Relaxed structures: amorphous C64Si20N11H5 at 2.029 g/cm³

A learned potential made each cell by melting and quenching, and DFT then relaxed it at 0 K.

A cell of the glass, at a fixed density (66 C, 5 H, 11 N and 21 Si atoms), relaxed in r2SCAN+rVV10:
103
Lattice="10.8056 0 0 0 10.8056 0 0 0 10.8056" pbc="T T T"
C 0.479 5.549 0.061
Si 3.25 6.014 0.116
C 2.579 7.699 0.06
C 1.856 8.645 0.36
C 9.679 1.648 0.509
C 9.474 3.119 0.634
C 9.42 6.823 0.677
Si 6.868 7.703 0.79
C 1.363 9.881 0.846
N 5.99 3.692 0.907
Si 5.596 5.483 0.854
C 0.001 10.32 1.015
H 3.427 10.422 0.954
C 10.758 6.384 1.058
C 10.67 0.97 1.186
C 8.662 7.854 1.241
Si 9.148 9.581 1.22
C 2.412 10.724 1.195
Si 6.974 10.703 1.342
C 6.005 9.161 1.523
N 4.071 5.787 1.687
C 2.186 1.066 1.986
C 0.864 1.599 2.038
C 9.177 3.426 2.143
N 6.435 1.161 2.396
Si 6.353 2.888 2.447
C 0.451 6.569 2.409
H 7.646 4.887 2.629
C 3.206 1.647 2.747
Si 3.258 6.884 2.693
N 1.657 6.543 2.831
C 7.89 3.836 2.88
Si 4.903 9.312 2.88
C 0.564 2.573 3.001
H 10.442 6.676 3.145
Si 4.888 0.94 3.219
C 10.073 3.137 3.153
N 3.89 8.158 3.466
C 2.867 2.672 3.672
C 5.244 2.682 4.021
C 1.515 2.988 3.957
C 3.934 3.255 4.409
C 8.147 3.704 4.411
C 9.62 3.476 4.511
N 7.498 7.881 4.497
C 7.61 6.787 4.88
C 1.144 3.705 5.161
Si 6.445 2.774 5.395
C 3.604 4.123 5.452
Si 7.644 5.074 5.549
C 10.508 3.703 5.571
C 2.216 4.362 5.786
H 0.807 1.054 5.879
C 1.564 0.28 5.96
C 7.632 0.403 6
C 2.916 0.651 6.028
H 3.157 1.707 6.033
C 1.19 9.758 6.125
C 8.679 10.591 6.088
C 4.608 4.881 6.25
C 6.033 4.426 6.27
C 2.223 8.748 6.323
C 3.926 10.515 6.261
C 3.566 9.142 6.433
C 10.718 9.139 6.446
C 6.446 1.09 6.453
C 1.59 7.496 6.573
C 9.395 9.539 6.687
C 5.335 10.702 6.715
C 0.207 7.8 6.803
Si 2.215 5.838 6.896
C 4.069 5.995 6.894
C 9.933 3.985 6.999
C 8.605 4.608 7.056
C 4.661 8.459 7.122
C 5.671 9.513 7.37
C 10.174 6.991 7.539
C 4.827 7.114 7.469
C 8.606 8.81 7.636
Si 6.952 4.499 7.971
Si 7.353 1.516 8.113
Si 0.007 5.368 8.051
C 9.014 7.549 8.09
N 9.058 1.499 8.471
Si 10.134 2.798 8.587
Si 7.054 9.271 8.558
N 0.978 2.464 8.715
N 6.737 3.011 8.848
Si 5.85 6.413 8.883
C 7.091 0.129 9.337
C 8.367 7.04 9.293
Si 1.809 3.58 9.539
C 7.07 7.689 9.644
C 3.439 2.82 9.736
C 10.144 5.227 9.896
Si 8.832 0.616 10.011
N 4.451 2.314 9.973
N 4.776 5.749 10.099
C 9.722 3.768 10.224
C 9.089 6.245 10.205
Si 6.179 2.561 10.408
C 6.832 0.856 10.604
C 1.757 4.975 10.646

A cell of the glass, at a fixed density (65 C, 5 H, 11 N and 20 Si atoms), relaxed in r2SCAN+rVV10:
101
Lattice="10.7111 0 0 0 10.7111 0 0 0 10.7111" pbc="T T T"
C 10.373 0.619 0.032
H 8.98 6.438 0.083
C 9.032 1.012 0.242
N 1.285 3.047 0.384
C 6.741 3.671 0.534
N 2.898 10.424 0.641
C 3.952 5.387 0.652
C 4.985 6.326 0.831
C 7.353 7.729 1.012
Si 0.812 1.523 1.089
C 10.531 5.534 1.056
H 8.298 8.263 1.115
C 7.665 3.764 1.389
C 2.277 0.438 1.52
Si 1.37 4.379 1.516
C 3.096 5.035 1.681
C 5.564 6.411 2.106
Si 9.035 1.607 2.154
C 8.669 3.477 2.246
C 6.864 7.034 2.198
C 9.903 5.645 2.365
N 0.054 1.685 2.632
C 2.484 0.581 2.939
N 8.188 0.46 2.977
C 9.393 4.491 2.987
C 3.612 5.071 3.011
C 4.922 5.661 3.175
N 10.007 8.706 3.193
C 1.462 3.917 3.401
C 7.643 6.786 3.415
Si 9.592 7.074 3.547
Si 1.436 2.042 3.658
C 2.81 4.25 3.942
H 5.366 9.281 3.944
Si 8.814 9.943 3.852
C 2.086 10.424 3.942
Si 0.551 9.355 4.23
C 5.683 5.449 4.309
Si 10.62 4.479 4.441
C 7.039 5.938 4.383
C 6.058 9.124 4.764
C 7.438 9.145 4.836
C 3.143 3.518 5.137
C 10.494 6.384 5.121
N 10.069 10.306 5.082
C 2.195 2.237 5.435
C 1.489 8.3 5.38
C 2.608 10.477 5.38
C 5.396 4.62 5.456
C 7.642 5.314 5.541
C 4.298 3.833 5.916
C 0.971 7.103 5.861
C 2.63 9.034 5.888
C 2.77 0.927 6.107
C 10.215 3.817 6.203
C 6.672 4.527 6.162
C 5.895 8.883 6.159
Si 9.327 5.502 6.272
C 7.403 8.972 6.38
H 6.957 0.401 6.626
Si 0.87 2.51 6.746
Si 9.569 10.644 6.67
C 3.499 8.372 6.806
C 7.71 10.405 6.986
C 1.587 6.702 7.106
C 4.958 8.603 7.121
N 10.264 1.391 7.219
C 6.643 3.561 7.216
C 2.889 7.26 7.47
Si 9.338 2.829 7.603
Si 4.883 3.248 7.69
N 8.897 6.227 7.824
Si 8.276 7.839 7.756
C 7.52 2.748 7.861
Si 3.135 1.122 8.049
C 0.996 5.783 8.016
C 9.622 9.187 8.018
N 1.894 2.445 8.208
N 4.841 1.589 8.26
C 5.536 8.179 8.401
C 3.579 6.706 8.599
N 10.127 3.685 8.92
C 1.782 5.102 8.938
Si 10.099 5.461 8.85
Si 7.872 10.097 8.853
C 3.078 5.532 9.147
C 6.895 8.409 9.093
C 10.311 9.576 9.087
C 4.79 7.272 9.151
Si 6.584 1.827 9.265
Si 1.092 3.417 9.411
H 2.496 8.831 9.368
C 4.891 3.992 9.492
Si 2.246 10.231 9.735
C 0.311 10.377 9.847
C 7.941 0.723 10.022
C 3.968 4.816 10.02
C 5.951 3.303 10.226
C 5.452 7.038 10.406
C 6.676 7.753 10.479
C 9.95 5.961 10.62

A cell of the glass, at a fixed density (68 C, 6 H, 12 N and 21 Si atoms), relaxed in r2SCAN+rVV10:
107
Lattice="10.896 0 0 0 10.896 0 0 0 10.896" pbc="T T T"
C 9.544 0.455 0.143
Si 1.247 4.608 0.15
C 8.785 10.172 0.278
C 1.078 7.902 0.604
N 4.74 8.975 0.553
C 8.977 1.654 0.695
Si 4.101 3.72 0.761
C 5.838 4.525 0.832
C 7.068 3.671 0.932
H 2.116 10.262 0.919
Si 10.813 6.445 1.032
Si 6.08 7.961 0.994
N 4.872 0.859 1.27
C 4.001 1.795 1.328
C 8.187 9.993 1.527
C 7.447 8.851 1.849
Si 4.368 10.102 1.844
C 8.335 1.918 1.935
C 1.063 8.279 2.004
C 2.487 10.338 1.957
C 7.477 3.019 2.117
Si 0.812 3.286 2.118
Si 2.302 1.385 2.223
C 3.59 4.61 2.434
Si 5.343 5.303 2.448
N 5.546 6.989 2.351
C 2.426 4.076 2.469
C 0.13 7.455 2.712
C 1.885 9.194 2.719
C 8.591 10.619 2.795
C 8.588 1.078 3.065
C 7.595 8.62 3.212
N 4.902 9.457 3.415
C 7.204 3.528 3.488
Si 5.999 8.026 3.705
C 6.245 4.525 3.792
C 8.445 9.601 3.815
C 2.92 1.165 3.987
C 2.184 8.82 4.047
C 0.133 7.451 4.114
C 8.669 1.725 4.36
C 8.131 3.05 4.478
C 1.37 7.845 4.743
Si 3.757 9.538 4.721
N 3.427 0.463 4.775
C 9.14 9.483 5.025
C 9.916 7.105 5.074
N 6.302 7.173 5.141
Si 5.953 5.487 5.346
C 9.467 1.098 5.367
C 9.914 10.614 5.549
C 10.027 5.72 5.555
C 9.076 8.054 5.58
Si 8.784 4.284 5.702
C 4.186 5.7 6.003
C 1.656 7.452 6.108
C 10.299 1.914 6.194
C 4.345 8.853 6.203
C 0.22 10.677 6.342
C 10.145 3.267 6.442
Si 7.495 7.299 6.4
C 0.119 5.486 6.493
C 0.546 1.145 6.644
C 3.459 4.791 6.579
C 7.376 5.322 6.598
H 0.813 9.809 6.601
Si 3.419 7.399 6.751
C 0.355 4.029 6.858
C 0.875 6.657 6.969
C 1.661 1.889 7.205
C 1.56 3.353 7.232
C 2.771 4.196 7.531
C 6.479 1.575 7.572
Si 5.343 9.212 7.57
N 6.64 2.73 7.752
N 6.81 8.3 7.828
C 2.844 1.324 7.923
Si 6.83 4.447 8.11
C 3.378 0.155 8.31
H 3.421 2.142 8.381
C 0.73 7.255 8.371
C 3.276 7.101 8.708
N 9.166 7.017 8.796
C 10.328 7.834 8.771
C 4.084 10.037 8.784
H 0.985 10.195 8.84
N 5.35 5.014 8.881
H 10.143 3.597 9.04
Si 3.601 5.169 8.964
H 0.991 1.91 9.096
C 1.86 7.463 9.143
Si 7.738 7.996 9.349
C 10.09 9.113 9.391
C 0.061 10.211 9.406
C 0.079 1.772 9.633
C 10.029 2.747 9.693
C 7.864 4.708 9.692
Si 9.477 5.693 9.927
C 10.57 0.492 10.076
Si 3.68 8.669 10.066
C 8.841 9.206 10.132
Si 6.28 5.538 10.247
N 6.585 7.21 10.428
N 3.025 4.509 10.505
C 1.939 8.115 10.451
C 8.97 2.692 10.636
C 7.928 3.62 10.714

A cell of the glass, at a fixed density (66 C, 5 H, 11 N and 21 Si atoms), relaxed in r2SCAN+rVV10:
103
Lattice="10.8056 0 0 0 10.8056 0 0 0 10.8056" pbc="T T T"
C 10.077 9.681 0.056
H 1.512 10.329 0.145
C 3.124 0.872 0.261
C 4.946 6.993 0.495
C 5.352 8.416 0.536
H 3.779 0.082 0.595
C 1.903 7.802 0.588
C 6.513 0.306 1.041
Si 7.811 1.704 1.124
C 10.152 9.838 1.381
C 7.027 3.275 1.735
N 1.434 7.811 1.665
H 0.488 1.768 1.779
C 5.51 8.978 1.85
Si 8.11 6.318 1.884
C 6.208 10.204 2.08
Si 10.464 0.696 2.309
C 6.655 4.299 2.311
Si 4.781 6.523 2.307
N 8.832 1.228 2.482
C 9.639 8.926 2.483
C 8.443 7.996 2.577
C 9.531 5.471 2.732
C 6.589 5.649 2.834
C 4.935 8.271 2.897
Si 0.276 7.706 3.022
C 10.659 5.881 3.267
C 6.493 10.543 3.403
Si 3.018 2.838 3.697
Si 8.136 0.409 3.816
C 8.249 8.301 3.912
N 0.251 0.498 3.974
Si 3.697 5.163 3.967
C 9.145 9.505 3.96
N 1.404 3.226 4.229
C 4.832 8.88 4.154
C 6.522 5.859 4.318
N 0.95 8.426 4.436
C 5.752 9.985 4.437
Si 0.818 4.86 4.599
Si 0.246 2.032 4.826
N 2.261 5.875 4.782
H 5.617 4.029 4.944
Si 10.736 9.804 4.886
C 5.433 5.117 4.995
Si 7.588 7.15 5.129
C 3.939 8.414 5.145
C 9.633 3.203 5.263
Si 2.241 7.568 5.265
C 7.795 1.417 5.353
C 8.338 2.689 5.723
C 5.917 10.505 5.76
C 10.317 4.276 5.876
H 5.266 5.396 6.041
C 6.712 0.883 6.122
C 4.196 8.866 6.423
N 10.743 10.106 6.627
C 7.633 3.475 6.667
C 8.376 6.94 6.713
C 5.169 9.851 6.746
Si 0.32 0.987 6.909
C 2.1 7.838 7.097
C 10.004 4.764 7.293
Si 8.161 5.166 7.292
N 1.997 1.149 7.438
C 6.39 1.505 7.374
C 3.062 1.66 7.42
N 9.505 7.489 7.401
C 3.318 8.387 7.462
C 6.768 2.866 7.591
Si 10.475 8.916 7.931
N 10.097 1.707 8.093
C 5.308 10.208 8.093
C 1.122 7.684 8.22
Si 10.659 6.271 8.284
C 5.825 0.677 8.38
Si 10.146 3.358 8.461
C 6.357 3.765 8.695
C 6.991 5.027 8.734
C 3.726 8.463 8.815
C 4.786 9.306 9.099
C 9.984 9.889 9.547
C 5.318 3.556 9.628
C 0.917 5.187 9.55
Si 2.426 7.412 9.621
Si 9.915 1.01 9.736
C 5.652 1.056 9.734
C 0.507 3.859 9.715
C 6.625 6.023 9.681
C 2.243 5.562 9.893
C 4.968 2.262 10.107
C 4.622 4.732 10.136
C 0.879 1.483 10.333
C 1.34 2.832 10.257
C 3.182 4.54 10.265
C 5.346 5.97 10.328
Si 8.319 6.391 10.287
C 5.398 9.436 10.369
N 8.68 1.813 10.494
C 2.718 3.186 10.461
C 3.652 2.12 10.702
C 5.863 10.782 10.662
C 1.808 0.555 10.802

A cell of the glass, at a fixed density (64 C, 5 H, 11 N and 20 Si atoms), relaxed in r2SCAN+rVV10:
100
Lattice="10.6825 0 0 0 10.6825 0 0 0 10.6825" pbc="T T T"
H 2.21 1.19 0.11
C 1.914 6.848 0.102
N 6.39 8.482 0.175
C 5.717 2.573 0.278
Si 6.277 10.117 0.431
C 7.798 0.27 0.475
C 4.743 0.389 0.478
C 7.948 3.387 0.469
Si 9.075 4.872 0.547
C 10.3 0.171 0.948
C 6.652 3.524 0.931
C 8.948 10.209 0.858
C 4.858 1.769 1.062
C 2.348 7.373 1.184
Si 7.619 7.714 1.167
H 5.713 5.34 1.48
C 8.991 8.946 1.488
C 6.197 4.513 2.032
C 3.007 8.038 2.041
C 0.239 10.245 2.114
C 4.18 2.254 2.191
C 10.152 9.058 2.401
C 9.283 5.204 2.492
N 6.889 7.163 2.688
C 3.926 8.721 2.711
C 2.681 0.331 2.802
C 3.008 1.75 2.776
C 1.269 0.248 2.885
Si 4.805 3.734 3.033
C 3.833 10.155 2.969
C 1.899 2.549 3.229
C 10.352 4.983 3.237
Si 7.48 5.54 3.163
C 1.935 3.911 3.505
Si 5.582 8.064 3.473
C 10.423 8.358 3.538
H 8.491 1.172 3.623
C 0.855 1.554 3.61
C 3.226 4.555 3.597
C 4.964 0.041 3.671
C 0.82 4.821 3.902
C 5.966 9.805 3.953
C 3.384 5.684 4.398
C 10.318 1.745 4.454
N 5.498 3.165 4.544
C 8.974 1.468 4.556
C 4.709 5.978 4.839
C 10.402 7.941 4.756
N 7.424 5.379 4.94
C 6.934 10.115 4.928
Si 5.209 1.486 4.959
N 5.176 7.297 5.002
C 0.768 1.565 5.175
Si 1.729 5.859 5.243
Si 5.9 4.623 5.397
C 6.917 0.772 5.477
N 7.509 8.957 5.455
N 3.738 1.39 5.713
C 8.093 1.541 5.686
C 0.615 7.252 5.701
Si 8.83 7.974 5.866
C 7.749 6.386 6.11
Si 6.372 7.743 6.232
C 1.394 1.455 6.369
C 2.827 1.227 6.602
N 2.076 5.262 6.912
C 0.357 7.477 7.038
C 5.955 4.506 7.224
C 9.92 8.387 7.334
Si 8.456 2.398 7.41
C 0.745 1.606 7.679
Si 7.613 5.294 7.744
H 5.252 9.304 7.699
Si 3.102 4.098 7.761
C 5.857 8.395 7.786
N 8.904 4.073 7.853
C 2.99 0.989 8.023
C 9.987 1.396 8
C 4.904 3.883 7.971
H 3.626 7.277 8.042
C 9.803 9.495 8.035
Si 1.016 6.093 8.111
C 9.597 0.027 8.432
C 1.739 1.065 8.649
N 7.216 1.997 8.591
C 4.24 1.002 8.747
Si 1.329 3.074 8.93
Si 5.583 2.405 9.001
Si 10.169 4.534 9.036
C 3.525 6.917 9.085
C 7.43 6.334 9.378
Si 6.017 7.568 9.365
C 9.677 1.103 9.481
C 2.129 6.583 9.496
C 4.354 0.401 9.903
N 4.517 6.827 9.871
C 1.4 1.314 10.08
Si 8.027 1.787 10.165
C 0.056 0.894 10.506
C 8.013 6.288 10.626

A cell of the glass, at a fixed density (64 C, 5 H, 11 N and 20 Si atoms), relaxed in r2SCAN+rVV10:
100
Lattice="10.6825 0 0 0 10.6825 0 0 0 10.6825" pbc="T T T"
C 1.238 4.947 0.306
Si 4.761 2.09 0.4
C 2.959 8.756 0.441
C 8.268 3.617 0.523
N 2.383 4.742 0.506
Si 6.106 8.435 0.642
C 7.463 5.809 0.655
C 10.587 0.136 0.758
C 9.088 2.467 0.764
Si 4.094 4.416 0.842
C 0.923 9.869 0.96
C 7.177 7.016 1.334
C 8.068 4.702 1.388
C 3.444 8.915 1.781
C 10.28 0.775 1.973
C 4.855 8.858 2.043
C 9.629 2.004 2.074
C 1.301 9.861 2.318
C 7.582 7.119 2.692
C 8.397 4.779 2.755
H 9.886 8.359 2.82
C 2.497 9.323 2.775
C 0.337 0.063 3.065
Si 3.967 4.271 3.196
C 5.418 9.253 3.258
C 9.68 2.654 3.429
C 8.157 6.023 3.4
C 8.973 3.851 3.718
Si 7.128 8.65 3.65
N 8.205 10.038 3.834
Si 9.798 9.403 3.868
C 4.385 5.867 3.961
C 0.847 1.027 4.057
C 5.422 3.561 4.14
C 0.02 2.147 4.387
C 4.773 9.951 4.358
Si 2.895 9.763 4.528
C 2.057 0.711 4.683
C 8.521 5.894 4.799
C 4.773 6.714 4.761
C 8.828 4.531 5.047
N 6.032 3.231 5.103
C 5.588 0 5.234
N 10.089 8.558 5.405
C 7.208 8.344 5.477
Si 7.46 10.238 5.46
C 2.522 1.485 5.738
C 0.318 2.636 5.738
Si 8.746 7.452 5.843
N 2.193 8.857 5.902
Si 5.775 7.468 6.074
C 5.008 0.829 6.224
C 1.569 2.367 6.337
C 8.855 3.829 6.338
C 3.739 1.337 6.468
N 8.443 0.267 6.557
C 9.964 3.039 6.66
Si 0.603 8.615 6.659
Si 6.174 3.057 6.865
N 4.79 8.546 6.939
Si 3.174 8.026 7.026
N 5.948 1.362 7.235
C 3.018 6.236 7.249
N 5.994 6.162 7.176
C 7.773 3.95 7.434
N 4.745 3.733 7.535
C 0.633 6.881 7.47
C 1.711 5.987 7.636
C 8.846 6.808 7.558
C 1.864 2.688 7.717
Si 4.531 5.41 7.78
Si 3.691 2.423 7.97
C 10.178 2.664 8.033
Si 7.434 5.768 8.021
C 10.088 6.422 8.014
H 1.455 5.044 8.121
Si 8.629 0.393 8.171
C 0.533 9.671 8.398
Si 4.843 9.068 8.545
C 0.786 2.701 8.566
Si 5.625 0.56 8.773
C 8.069 3.326 8.766
H 10.178 5.658 8.799
C 2.874 8.654 8.795
C 9.024 2.245 8.882
C 10.244 10.528 8.907
C 1.67 9.302 9.23
N 4.407 1.68 9.43
C 7.233 10.62 9.463
H 0.916 2.684 9.642
C 7.667 3.954 9.93
C 7.084 5.345 9.948
C 5.057 7.784 9.925
Si 5.16 5.849 9.958
C 3.621 8.248 10.007
C 10.148 0.561 10.196
C 9.402 1.762 10.242
C 7.346 9.657 10.431
H 8.357 9.245 10.567
C 1.729 9.302 10.67
